Relaxed point defects in CaPb3 (Pm-3m)

Each is one defect in a periodic cell, named by the atoms that it adds and removes. Nearby atoms may have rearranged, and its site needn't be the most stable one. Unless it was free, the lattice is the bulk crystal's, which may come from another functional.

One Ca vacancy (Ca11Pb36), relaxed in r2SCAN:
47
Lattice="-4.9136 -4.9136 9.8272 9.8272 0 9.8272 -9.8272 4.9136 4.9136" pbc="T T T"
Pb -2.388 0 2.388
Pb -4.914 2.457 2.457
Pb -2.457 -2.457 4.914
Ca -4.909 0 4.909
Ca -0.003 0.001 4.921
Ca 4.914 0 4.914
Pb -2.448 2.451 4.905
Pb -7.444 4.912 7.296
Pb -4.915 -2.52 7.44
Pb -0.008 -2.462 7.379
Pb -7.37 0 7.37
Pb -2.472 0.001 7.38
Pb 2.458 0 7.369
Pb -4.917 2.461 7.357
Pb 0 2.457 7.37
Pb -7.301 -2.52 9.826
Pb -2.529 -2.521 9.839
Pb 2.457 -2.457 9.827
Ca -9.832 0 9.832
Ca -4.913 0.013 9.828
Ca -0.005 0 9.832
Ca 4.906 -0.001 9.83
Pb -7.383 2.461 9.824
Pb -2.455 2.466 9.838
Pb 2.448 2.462 9.836
Pb -4.902 -2.521 12.212
Pb -0.011 -2.466 12.283
Pb 4.922 -2.451 12.275
Pb -7.361 0.001 12.268
Pb -2.457 0 12.284
Pb 2.448 -0.001 12.299
Pb -4.903 2.466 12.285
Pb -12.353 0 12.353
Pb -0.012 2.521 12.356
Pb -2.458 -2.466 14.73
Pb 2.47 -2.461 14.744
Ca -9.82 0.001 14.738
Ca -4.908 0 14.736
Ca 0 -0.013 14.74
Pb -2.385 2.521 14.729
Pb 2.387 2.52 14.742
Pb 0.002 2.52 17.128
Pb 0.003 -2.461 17.211
Pb -7.371 0 17.198
Pb -2.441 -0.001 17.188
Pb 2.531 -4.912 17.271
Ca -4.91 -0.001 19.647

One Pb vacancy (Ca12Pb35), relaxed in r2SCAN:
47
Lattice="-4.9136 -4.9136 9.8272 9.8272 0 9.8272 -9.8272 4.9136 4.9136" pbc="T T T"
Pb -2.436 0.077 2.454
Pb -4.92 2.456 2.466
Ca -4.913 0.021 4.925
Ca -0.004 0.013 4.904
Pb -7.385 2.462 4.928
Pb -4.912 2.491 7.337
Pb -4.913 -2.449 7.379
Pb -7.37 -0.013 7.385
Pb -2.457 0 7.37
Pb 2.456 0.013 7.355
Pb 0 2.449 7.362
Pb -9.831 2.47 7.369
Ca -4.918 -4.889 9.846
Ca -4.909 -0.013 9.837
Ca 0 -0.021 9.816
Ca 4.913 0.012 9.828
Pb -7.37 2.457 9.827
Pb -2.447 2.452 9.832
Pb 2.448 2.45 9.841
Pb -7.362 -2.451 9.879
Pb -2.488 -2.464 9.876
Pb -2.476 -4.871 12.293
Pb 0.006 -2.456 12.275
Pb 4.964 -2.418 12.285
Pb -2.478 -0.077 12.286
Pb -7.351 -0.043 12.275
Pb 2.457 0 12.284
Pb -9.828 2.423 12.317
Pb -4.909 2.444 12.285
Pb -0.05 2.418 12.283
Pb -7.339 -2.45 14.691
Pb -2.466 -2.463 14.689
Pb 2.466 -2.45 14.727
Pb 7.36 -2.452 14.736
Ca -9.827 0 14.741
Ca -4.909 -0.025 14.722
Ca 0 -0.012 14.74
Pb -7.356 2.452 14.726
Pb -2.457 2.457 14.741
Pb 2.468 -4.89 17.211
Pb 0 -2.457 17.198
Pb -7.353 0 17.185
Pb -2.468 -0.023 17.184
Ca -9.813 0.001 19.644
Ca -4.914 0 19.654
Ca -0.014 -0.001 19.664
Pb -2.474 0 22.123
